Relaxed structures: Fd-3m HfMo2(100) on Pnma TiSi(110)

4 cells of HfMo2(100) on 3 of TiSi(110), with [001] along [1-10]; the film is strained by −0.7% and −1.2% in the plane and +1.1% along its normal. The learned potential PET-MAD placed the film on the substrate, for up to three pairs of terminations. DFT then relaxed up to 6 Å on each side of the interface, with the rest of the substrate held and the rest of the film rigid, and the same atoms of each slab alone.

The interface (28 Hf, 56 Mo, 48 Si and 48 Ti atoms), relaxed in r2SCAN+rVV10:
180
Lattice="0 7.4433 0 -14.9643 0 0 0 0 40.32" pbc="T T F"
Si -13.129 0.611 7.348
Si -8.141 0.611 7.348
Si -3.152 0.611 7.348
Ti -10.615 0.014 7.965
Ti -5.627 0.014 7.965
Ti -0.639 0.014 7.965
Si -11.831 2.145 8.548
Si -6.843 2.145 8.548
Si -1.855 2.145 8.548
Ti -14.362 2.746 8.466
Ti -9.374 2.746 8.466
Ti -4.386 2.746 8.466
Si -14.331 5.261 8.819
Si -9.343 5.261 8.819
Si -4.355 5.261 8.819
Ti -11.873 4.509 9.477
Ti -6.884 4.509 9.477
Ti -1.896 4.509 9.477
Ti -13.111 7.362 9.876
Ti -8.123 7.362 9.876
Ti -3.135 7.362 9.876
Si -10.696 6.593 10.295
Si -5.708 6.593 10.295
Si -0.72 6.593 10.295
Si -13.149 2.371 10.6
Si -8.161 2.371 10.6
Si -3.172 2.371 10.6
Ti -10.604 1.622 10.973
Ti -5.616 1.622 10.973
Ti -0.628 1.622 10.973
Ti -14.319 4.509 11.415
Ti -9.331 4.509 11.415
Ti -4.343 4.509 11.415
Si -11.732 3.751 11.881
Si -6.744 3.751 11.881
Si -1.756 3.751 11.881
Si -14.239 6.955 12.148
Si -9.251 6.955 12.148
Si -4.263 6.955 12.148
Ti -11.835 6.202 12.568
Ti -6.847 6.202 12.568
Ti -1.859 6.202 12.568
Ti -13.11 1.627 13.02
Ti -8.121 1.627 13.02
Ti -3.133 1.627 13.02
Si -10.698 0.879 13.437
Si -5.71 0.879 13.437
Si -0.722 0.879 13.437
Si -13.192 4.101 13.716
Si -8.204 4.101 13.716
Si -3.216 4.101 13.716
Ti -10.616 3.353 14.133
Ti -5.627 3.353 14.133
Ti -0.639 3.353 14.133
Ti -14.317 6.243 14.648
Ti -9.361 6.217 14.572
Ti -4.322 6.24 14.615
Si -11.808 5.487 15.038
Si -6.707 5.463 15.01
Si -1.75 5.475 15.073
Si -9.249 1.25 15.238
Si -14.281 1.28 15.27
Si -4.254 1.273 15.304
Ti -11.864 0.469 15.655
Ti -6.829 0.478 15.744
Ti -1.84 0.527 15.759
Ti -13.114 3.357 16.022
Ti -8.108 3.349 16.142
Ti -3.096 3.381 16.243
Si -10.768 2.562 16.552
Si -5.695 2.582 16.724
Si -0.602 2.713 16.784
Si -8.176 5.818 16.753
Si -3.181 5.834 16.906
Si -13.154 5.823 17.074
Ti -10.638 5.118 17.215
Ti -5.615 5.038 17.381
Ti -0.639 5.203 17.5
Ti -14.41 0.517 17.626
Ti -9.294 0.458 17.608
Ti -4.45 0.394 17.697
Si -9.256 2.846 18.294
Si -6.962 7.12 18.314
Si -1.911 7.393 18.352
Si -4.167 2.898 18.605
Ti -13.526 3.552 18.579
Ti -11.79 1.436 18.684
Ti -8.604 5.062 19.022
Ti -6.81 2.088 19.089
Ti -1.577 2.454 19.298
Ti -3.053 5.272 19.382
Si -10.541 6.858 19.543
Si -10.973 4.318 19.631
Mo -13.101 6.146 19.746
Si -14.029 1.306 19.908
Mo -3.628 0.792 20.128
Mo -5.58 6.277 20.134
Si -0.178 4.589 20.203
Mo -9.742 1.946 20.43
Si -7.047 4.335 20.655
Hf -0.933 7.086 20.934
Hf -8.272 7.043 21.132
Hf -4.639 3.382 21.204
Hf -12.419 3.151 21.341
Mo -0.156 2.445 21.909
Mo -9.427 4.193 21.916
Mo -1.931 4.281 21.938
Mo -11.226 6.084 21.88
Mo -12.996 0.409 22.014
Mo -5.582 0.578 22.018
Mo -7.551 2.363 22.031
Mo -3.72 6.18 22.04
Hf -2.783 1.481 22.932
Hf -14.078 5.215 22.9
Hf -10.322 1.421 23.103
Hf -6.512 5.221 23.098
Mo -0.001 0.532 23.843
Mo -7.492 0.516 23.939
Mo -13.171 2.362 23.947
Mo -5.63 2.394 23.923
Mo -11.268 4.24 23.918
Mo -3.737 4.268 23.934
Mo -9.36 6.06 23.888
Mo -1.865 6.144 23.883
Hf -0.961 3.329 24.836
Hf -8.439 3.317 24.859
Hf -12.176 7.015 24.854
Hf -4.662 7.063 24.877
Mo -9.368 0.507 25.815
Mo -1.876 0.526 25.792
Mo -11.245 2.383 25.834
Mo -3.739 2.386 25.814
Mo -5.61 4.239 25.823
Mo -13.126 4.253 25.799
Mo -7.5 6.098 25.837
Mo -0.017 6.112 25.799
Hf -14.04 1.449 26.767
Hf -6.557 1.449 26.767
Hf -10.299 5.171 26.767
Hf -2.816 5.171 26.767
Mo -11.235 0.52 27.718
Mo -3.753 0.52 27.718
Mo -9.364 2.38 27.719
Mo -1.882 2.38 27.719
Mo -7.494 4.242 27.718
Mo -0.012 4.242 27.718
Mo -13.105 6.102 27.719
Mo -5.623 6.102 27.719
Hf -12.161 3.3 28.654
Hf -4.679 3.3 28.654
Hf -8.42 7.022 28.654
Hf -0.938 7.022 28.654
Mo -13.108 0.522 29.638
Mo -5.626 0.522 29.638
Mo -7.49 2.374 29.576
Mo -0.008 2.374 29.576
Mo -9.367 4.243 29.638
Mo -1.885 4.243 29.638
Mo -11.231 6.095 29.576
Mo -3.749 6.095 29.576
Hf -10.286 1.435 30.537
Hf -2.804 1.435 30.537
Hf -14.027 5.156 30.537
Hf -6.545 5.156 30.537
Mo -7.5 0.515 31.528
Mo -0.018 0.515 31.528
Mo -13.101 2.391 31.523
Mo -5.619 2.391 31.523
Mo -11.241 4.236 31.528
Mo -3.759 4.236 31.528
Mo -9.36 6.113 31.523
Mo -1.877 6.113 31.523
Hf -8.391 3.27 32.282
Hf -0.908 3.27 32.282
Hf -12.132 6.991 32.282
Hf -4.649 6.991 32.282
Mo -9.359 0.499 33.056
Mo -1.877 0.499 33.056
Mo -13.1 4.221 33.056
Mo -5.617 4.221 33.056

The strained slab of Fd-3m HfMo2(100) alone (28 Hf and 56 Mo atoms), relaxed in r2SCAN+rVV10:
84
Lattice="0 7.4433 0 -14.9643 0 0 0 0 25.6" pbc="T T F"
Mo -11.052 0.682 6.485
Mo -3.57 0.682 6.485
Mo -13.222 5.952 6.483
Mo -5.74 5.951 6.483
Hf -12.142 3.317 7.237
Hf -4.66 3.317 7.237
Hf -8.404 7.042 7.236
Hf -0.921 7.042 7.236
Mo -13.104 0.527 7.9
Mo -5.622 0.527 7.9
Mo -11.191 6.117 7.906
Mo -3.709 6.117 7.906
Mo -7.51 2.423 8.006
Mo -0.028 2.423 8.007
Mo -9.298 4.215 8.017
Mo -1.816 4.215 8.017
Hf -10.255 1.489 8.999
Hf -2.773 1.489 8.999
Hf -14.036 5.152 8.995
Hf -6.554 5.152 8.995
Mo -14.949 0.535 9.922
Mo -7.467 0.535 9.922
Mo -13.087 2.385 9.918
Mo -5.605 2.385 9.918
Mo -11.202 4.254 9.916
Mo -3.72 4.254 9.916
Mo -9.338 6.103 9.922
Mo -1.856 6.103 9.922
Hf -12.147 7.045 10.846
Hf -4.665 7.045 10.846
Hf -8.401 3.317 10.864
Hf -0.919 3.317 10.864
Mo -9.339 0.513 11.815
Mo -1.857 0.513 11.815
Mo -11.219 2.381 11.828
Mo -3.737 2.381 11.828
Mo -13.065 4.255 11.814
Mo -5.582 4.255 11.814
Mo -14.941 6.121 11.825
Mo -7.459 6.121 11.825
Hf -14.008 1.453 12.77
Hf -6.526 1.453 12.77
Hf -10.267 5.174 12.77
Hf -2.785 5.174 12.77
Mo -11.204 0.524 13.721
Mo -3.721 0.524 13.721
Mo -9.333 2.384 13.722
Mo -1.851 2.384 13.722
Mo -14.945 4.245 13.721
Mo -7.463 4.245 13.721
Mo -13.074 6.105 13.722
Mo -5.592 6.105 13.722
Hf -12.13 3.303 14.656
Hf -4.648 3.303 14.656
Hf -8.389 7.025 14.656
Hf -0.907 7.025 14.656
Mo -13.077 0.525 15.641
Mo -5.595 0.525 15.641
Mo -14.941 2.377 15.579
Mo -7.459 2.377 15.579
Mo -9.336 4.247 15.641
Mo -1.854 4.247 15.641
Mo -11.2 6.099 15.579
Mo -3.718 6.099 15.579
Hf -10.255 1.438 16.54
Hf -2.773 1.438 16.54
Hf -13.996 5.16 16.54
Hf -6.514 5.16 16.54
Mo -14.951 0.518 17.531
Mo -7.468 0.518 17.531
Mo -13.069 2.395 17.526
Mo -5.587 2.395 17.526
Mo -11.21 4.24 17.531
Mo -3.727 4.24 17.531
Mo -9.328 6.116 17.526
Mo -1.846 6.116 17.526
Hf -8.359 3.273 18.285
Hf -0.877 3.273 18.285
Hf -12.101 6.995 18.285
Hf -4.618 6.995 18.285
Mo -9.327 0.503 19.059
Mo -1.845 0.503 19.059
Mo -13.069 4.224 19.059
Mo -5.586 4.224 19.059

The interface (28 Hf, 56 Mo, 48 Si and 48 Ti atoms), relaxed in r2SCAN+rVV10:
180
Lattice="0 7.4433 0 -14.9643 0 0 0 0 38.4" pbc="T T F"
Si -13.129 0.611 6.582
Si -8.141 0.611 6.582
Si -3.152 0.611 6.582
Ti -10.615 0.014 7.199
Ti -5.627 0.014 7.199
Ti -0.639 0.014 7.199
Ti -14.362 2.746 7.7
Ti -9.374 2.746 7.7
Ti -4.386 2.746 7.7
Si -11.831 2.145 7.783
Si -6.843 2.145 7.783
Si -1.855 2.145 7.783
Si -14.331 5.261 8.053
Si -9.343 5.261 8.053
Si -4.355 5.261 8.053
Ti -11.873 4.509 8.711
Ti -6.884 4.509 8.711
Ti -1.896 4.509 8.711
Ti -13.111 7.362 9.11
Ti -8.123 7.362 9.11
Ti -3.135 7.362 9.11
Si -10.696 6.593 9.53
Si -5.708 6.593 9.53
Si -0.72 6.593 9.53
Si -13.149 2.371 9.834
Si -8.161 2.371 9.834
Si -3.172 2.371 9.834
Ti -10.604 1.622 10.208
Ti -5.616 1.622 10.208
Ti -0.628 1.622 10.208
Ti -14.319 4.509 10.649
Ti -9.331 4.509 10.649
Ti -4.343 4.509 10.649
Si -11.732 3.751 11.116
Si -6.744 3.751 11.116
Si -1.756 3.751 11.116
Si -14.239 6.955 11.382
Si -9.251 6.955 11.382
Si -4.263 6.955 11.382
Ti -11.835 6.202 11.803
Ti -6.847 6.202 11.803
Ti -1.859 6.202 11.803
Ti -13.11 1.627 12.254
Ti -8.121 1.627 12.254
Ti -3.133 1.627 12.254
Si -10.698 0.879 12.671
Si -5.71 0.879 12.671
Si -0.722 0.879 12.671
Si -13.192 4.101 12.95
Si -8.204 4.101 12.95
Si -3.216 4.101 12.95
Ti -10.616 3.353 13.368
Ti -5.627 3.353 13.368
Ti -0.639 3.353 13.368
Ti -14.341 6.213 13.83
Ti -9.339 6.242 13.819
Ti -4.332 6.262 13.81
Si -11.775 5.492 14.191
Si -6.748 5.522 14.249
Si -1.755 5.447 14.293
Si -4.264 1.303 14.505
Si -14.244 1.208 14.574
Si -9.246 1.263 14.571
Ti -11.82 0.492 14.964
Ti -1.852 0.465 15.018
Ti -6.803 0.579 14.973
Ti -8.08 3.444 15.377
Ti -3.088 3.373 15.394
Ti -13.121 3.337 15.485
Si -10.698 2.623 15.855
Si -0.686 2.551 15.9
Si -5.596 2.752 15.851
Si -13.177 5.795 16.066
Si -3.236 5.865 16.059
Si -8.159 6.003 16.085
Ti -10.561 5.133 16.288
Ti -5.66 5.247 16.539
Ti -0.637 4.968 16.647
Ti -4.332 0.627 16.884
Ti -14.365 0.332 17.065
Ti -9.301 0.644 17.156
Si -11.767 7.184 17.422
Si -9.23 3.237 17.597
Si -6.774 7.383 17.584
Si -1.942 6.945 17.784
Ti -1.981 1.953 18.008
Ti -6.803 2.387 17.992
Si -14.366 2.687 18.022
Ti -11.693 2.336 18.236
Ti -3.367 4.702 18.213
Ti -13.094 4.811 18.426
Ti -8.104 5.477 18.528
Si -10.609 5.127 18.733
Si -4.241 2.307 19.032
Si -5.854 4.521 19.086
Si -0.004 6.196 19.107
Hf -5.024 7.148 19.696
Hf -1.134 3.788 19.852
Hf -12.483 7.265 19.943
Hf -8.825 3.29 20.126
Mo -0.378 0.905 20.338
Mo -7.83 0.517 20.368
Mo -13.352 2.647 20.514
Mo -2.189 6.46 20.473
Mo -9.564 6.281 20.71
Mo -5.995 2.491 20.753
Mo -11.642 4.338 20.799
Mo -4.013 4.392 20.751
Hf -3.082 1.654 21.579
Hf -6.883 5.307 21.634
Hf -10.666 1.588 21.731
Hf -14.315 5.428 21.658
Mo -5.95 0.642 22.528
Mo -13.473 0.743 22.526
Mo -0.299 2.598 22.484
Mo -4.027 6.317 22.536
Mo -7.801 2.468 22.615
Mo -9.697 4.403 22.632
Mo -2.158 4.48 22.565
Mo -11.546 6.308 22.597
Hf -1.252 7.261 23.447
Hf -12.51 3.485 23.535
Hf -4.98 3.481 23.501
Hf -8.73 7.194 23.512
Mo -4.045 0.704 24.44
Mo -2.178 2.565 24.444
Mo -5.926 6.282 24.442
Mo -11.561 0.7 24.48
Mo -9.668 2.548 24.487
Mo -7.791 4.418 24.484
Mo -0.326 4.444 24.455
Mo -13.429 6.304 24.463
Hf -14.346 1.636 25.409
Hf -6.864 1.636 25.409
Hf -10.605 5.357 25.409
Hf -3.123 5.357 25.409
Mo -9.671 0.705 26.361
Mo -2.189 0.705 26.361
Mo -11.541 2.565 26.36
Mo -4.059 2.565 26.36
Mo -13.412 4.426 26.361
Mo -5.93 4.426 26.361
Mo -7.8 6.286 26.36
Mo -0.318 6.286 26.36
Hf -8.735 3.498 27.306
Hf -1.252 3.498 27.306
Hf -12.476 7.22 27.306
Hf -4.994 7.22 27.306
Mo -7.801 0.704 28.258
Mo -0.319 0.704 28.258
Mo -13.409 2.567 28.254
Mo -5.927 2.567 28.254
Mo -11.542 4.425 28.258
Mo -4.06 4.425 28.258
Mo -9.668 6.289 28.254
Mo -2.186 6.289 28.254
Hf -10.604 1.638 29.177
Hf -3.122 1.638 29.177
Hf -14.345 5.359 29.177
Hf -6.863 5.359 29.177
Mo -13.41 0.706 30.159
Mo -5.928 0.706 30.159
Mo -7.793 2.565 30.158
Mo -0.311 2.565 30.158
Mo -9.669 4.428 30.159
Mo -2.187 4.428 30.159
Mo -11.535 6.287 30.158
Mo -4.053 6.287 30.158
Hf -12.476 3.498 31.031
Hf -4.994 3.498 31.031
Hf -8.735 7.22 31.031
Hf -1.253 7.22 31.031
Mo -11.422 0.818 31.924
Mo -3.94 0.818 31.924
Mo -9.816 2.437 31.916
Mo -2.334 2.437 31.916
Mo -7.681 4.54 31.924
Mo -0.199 4.54 31.924
Mo -13.557 6.159 31.916
Mo -6.075 6.159 31.916

The strained slab of Fd-3m HfMo2(100) alone (28 Hf and 56 Mo atoms), relaxed in r2SCAN+rVV10:
84
Lattice="0 7.4433 0 -14.9643 0 0 0 0 25.6" pbc="T T F"
Hf -8.82 3.592 6.824
Hf -1.347 3.602 6.825
Hf -12.417 7.162 6.817
Hf -4.936 7.163 6.815
Mo -7.791 0.73 7.491
Mo -0.306 0.733 7.491
Mo -13.433 2.558 7.495
Mo -5.951 2.556 7.496
Mo -11.648 4.344 7.567
Mo -4.171 4.348 7.566
Mo -9.585 6.412 7.558
Mo -2.105 6.417 7.561
Hf -10.608 1.649 8.517
Hf -3.127 1.65 8.517
Hf -14.352 5.372 8.526
Hf -6.87 5.37 8.525
Mo -13.405 0.707 9.425
Mo -5.923 0.707 9.425
Mo -7.811 2.587 9.424
Mo -0.329 2.588 9.422
Mo -9.69 4.449 9.408
Mo -2.208 4.449 9.41
Mo -11.52 6.285 9.399
Mo -4.037 6.284 9.397
Hf -12.486 3.498 10.355
Hf -5.004 3.498 10.356
Hf -8.727 7.239 10.354
Hf -1.245 7.239 10.355
Mo -11.546 0.715 11.323
Mo -4.064 0.714 11.322
Mo -9.665 2.573 11.325
Mo -2.183 2.573 11.325
Mo -7.801 4.436 11.32
Mo -0.318 4.435 11.321
Mo -13.407 6.302 11.32
Mo -5.925 6.302 11.319
Hf -14.345 1.645 12.263
Hf -6.863 1.645 12.263
Hf -10.604 5.367 12.263
Hf -3.122 5.367 12.263
Mo -9.669 0.715 13.215
Mo -2.187 0.715 13.215
Mo -11.54 2.575 13.214
Mo -4.058 2.575 13.214
Mo -13.411 4.436 13.215
Mo -5.928 4.436 13.215
Mo -7.799 6.296 13.214
Mo -0.317 6.296 13.214
Hf -8.733 3.508 14.16
Hf -1.251 3.508 14.16
Hf -12.474 7.23 14.16
Hf -4.992 7.23 14.16
Mo -7.8 0.714 15.112
Mo -0.318 0.714 15.112
Mo -13.408 2.577 15.108
Mo -5.926 2.577 15.108
Mo -11.541 4.435 15.112
Mo -4.059 4.435 15.112
Mo -9.667 6.298 15.108
Mo -2.185 6.298 15.108
Hf -10.603 1.647 16.031
Hf -3.121 1.647 16.031
Hf -14.344 5.369 16.031
Hf -6.862 5.369 16.031
Mo -13.409 0.716 17.014
Mo -5.927 0.716 17.014
Mo -7.792 2.575 17.012
Mo -0.31 2.575 17.012
Mo -9.668 4.438 17.014
Mo -2.186 4.438 17.014
Mo -11.533 6.296 17.012
Mo -4.051 6.296 17.012
Hf -12.475 3.508 17.885
Hf -4.993 3.508 17.885
Hf -8.734 7.23 17.885
Hf -1.252 7.23 17.885
Mo -11.421 0.828 18.778
Mo -3.938 0.828 18.778
Mo -9.815 2.447 18.77
Mo -2.333 2.447 18.77
Mo -7.679 4.55 18.778
Mo -0.197 4.55 18.778
Mo -13.556 6.169 18.77
Mo -6.074 6.169 18.77

The interface (28 Hf, 56 Mo, 48 Si and 48 Ti atoms), relaxed in r2SCAN+rVV10:
180
Lattice="0 7.4433 0 -14.9643 0 0 0 0 38.4" pbc="T T F"
Si -10.524 4.837 6.734
Si -5.536 4.837 6.734
Si -0.548 4.837 6.734
Ti -13.018 5.649 6.663
Ti -8.03 5.649 6.663
Ti -3.042 5.649 6.663
Si -13.182 0.673 6.959
Si -8.194 0.673 6.959
Si -3.206 0.673 6.959
Ti -10.599 7.326 7.613
Ti -5.611 7.326 7.613
Ti -0.623 7.326 7.613
Ti -14.327 2.788 8.04
Ti -9.339 2.788 8.04
Ti -4.351 2.788 8.04
Si -11.782 2.088 8.209
Si -6.794 2.088 8.209
Si -1.806 2.088 8.209
Si -14.282 5.229 8.723
Si -9.294 5.229 8.723
Si -4.306 5.229 8.723
Ti -11.848 4.489 9.096
Ti -6.86 4.489 9.096
Ti -1.872 4.489 9.096
Ti -13.114 7.371 9.541
Ti -8.126 7.371 9.541
Ti -3.138 7.371 9.541
Si -10.722 6.614 10.004
Si -5.734 6.614 10.004
Si -0.746 6.614 10.004
Si -13.161 2.362 10.238
Si -8.173 2.362 10.238
Si -3.185 2.362 10.238
Ti -10.61 1.622 10.642
Ti -5.622 1.622 10.642
Ti -0.634 1.622 10.642
Ti -14.329 4.475 11.149
Ti -9.341 4.475 11.149
Ti -4.353 4.475 11.149
Si -11.75 3.738 11.545
Si -6.762 3.738 11.545
Si -1.774 3.738 11.545
Si -14.242 6.939 11.815
Si -9.254 6.939 11.815
Si -4.266 6.939 11.815
Ti -11.831 6.191 12.233
Ti -6.843 6.191 12.233
Ti -1.855 6.191 12.233
Ti -13.11 1.627 12.703
Ti -8.121 1.627 12.703
Ti -3.133 1.627 12.703
Si -10.688 0.887 13.115
Si -5.704 0.867 13.139
Si -0.728 0.863 13.11
Si -13.195 4.08 13.403
Si -8.201 4.094 13.415
Si -3.218 4.095 13.427
Ti -5.641 3.331 13.826
Ti -0.639 3.345 13.775
Ti -10.628 3.336 13.861
Ti -9.359 6.229 14.249
Ti -14.317 6.203 14.315
Ti -4.309 6.251 14.351
Si -11.821 5.476 14.69
Si -6.713 5.497 14.664
Si -1.794 5.47 14.727
Si -14.214 1.221 14.914
Si -9.268 1.244 14.999
Si -4.261 1.288 14.981
Ti -11.834 0.44 15.363
Ti -1.844 0.468 15.444
Ti -6.817 0.539 15.482
Ti -13.124 3.364 15.874
Ti -8.149 3.388 15.883
Ti -3.114 3.384 15.897
Si -0.617 2.631 16.163
Si -10.826 2.504 16.383
Si -5.684 2.683 16.354
Si -8.08 5.974 16.453
Ti -10.46 5.081 16.693
Ti -0.461 5.054 16.828
Si -3.123 5.809 16.797
Ti -5.652 5.128 16.935
Si -12.957 5.895 16.89
Ti -14.426 0.508 17.3
Ti -4.349 0.684 17.419
Ti -9.297 0.487 17.491
Ti -1.921 1.989 18.036
Si -9.459 3.012 18.192
Si -6.704 7.151 18.194
Mo -12.261 1.017 18.357
Ti -12.013 3.764 18.435
Si -1.493 6.921 18.448
Ti -7.035 2.374 18.525
Si -4.384 3.233 18.538
Mo -8.659 5.201 18.65
Si -14.593 2.928 18.682
Mo -1.966 4.425 18.879
Si -11.104 6.317 19.069
Mo -4.121 6.301 19.143
Hf -14.074 5.555 19.626
Hf -6.36 5.019 20.045
Hf -10.209 1.446 20.129
Hf -2.94 1.419 20.23
Mo -14.933 0.764 20.384
Mo -7.327 0.462 20.613
Mo -13.012 2.475 20.668
Mo -5.571 2.253 20.765
Mo -10.996 4.338 20.78
Mo -3.644 4.279 20.884
Mo -9.242 6.201 20.906
Mo -1.827 6.18 20.902
Hf -0.814 3.373 21.59
Hf -8.243 3.288 21.739
Hf -12.101 7.086 21.698
Hf -4.61 7.006 21.92
Mo -13.013 4.308 22.598
Mo -14.823 6.196 22.594
Mo -9.229 0.546 22.748
Mo -1.717 0.557 22.71
Mo -11.139 2.438 22.691
Mo -7.352 6.117 22.74
Mo -3.644 2.404 22.771
Mo -5.503 4.214 22.759
Hf -13.922 1.511 23.554
Hf -10.203 5.191 23.622
Hf -6.451 1.454 23.66
Hf -2.665 5.198 23.67
Mo -13.006 6.134 24.538
Mo -11.148 0.553 24.597
Mo -3.616 0.552 24.638
Mo -9.249 2.402 24.585
Mo -1.726 2.418 24.574
Mo -7.389 4.244 24.622
Mo -14.844 4.271 24.568
Mo -5.511 6.118 24.627
Hf -12.053 3.334 25.547
Hf -4.571 3.334 25.547
Hf -8.312 7.056 25.547
Hf -0.83 7.056 25.547
Mo -12.988 0.544 26.499
Mo -5.505 0.544 26.499
Mo -14.858 2.405 26.498
Mo -7.376 2.405 26.498
Mo -9.247 4.265 26.499
Mo -1.764 4.265 26.499
Mo -11.117 6.127 26.498
Mo -3.635 6.127 26.498
Hf -10.191 1.463 27.434
Hf -2.709 1.463 27.434
Hf -13.932 5.185 27.434
Hf -6.45 5.185 27.434
Mo -14.862 0.537 28.356
Mo -7.38 0.537 28.356
Mo -12.985 2.406 28.418
Mo -5.503 2.406 28.418
Mo -11.121 4.258 28.356
Mo -3.639 4.258 28.356
Mo -9.244 6.128 28.418
Mo -1.762 6.128 28.418
Hf -8.325 3.32 29.317
Hf -0.842 3.32 29.317
Hf -12.066 7.041 29.317
Hf -4.583 7.041 29.317
Mo -9.251 0.554 30.303
Mo -1.769 0.554 30.303
Mo -11.111 2.4 30.308
Mo -3.629 2.4 30.308
Mo -12.992 4.276 30.303
Mo -5.51 4.276 30.303
Mo -14.852 6.121 30.308
Mo -7.37 6.121 30.308
Hf -13.961 1.433 31.062
Hf -6.479 1.433 31.062
Hf -10.22 5.155 31.062
Hf -2.738 5.155 31.062
Mo -9.252 2.384 31.836
Mo -1.77 2.384 31.836
Mo -12.993 6.106 31.836
Mo -5.511 6.106 31.836
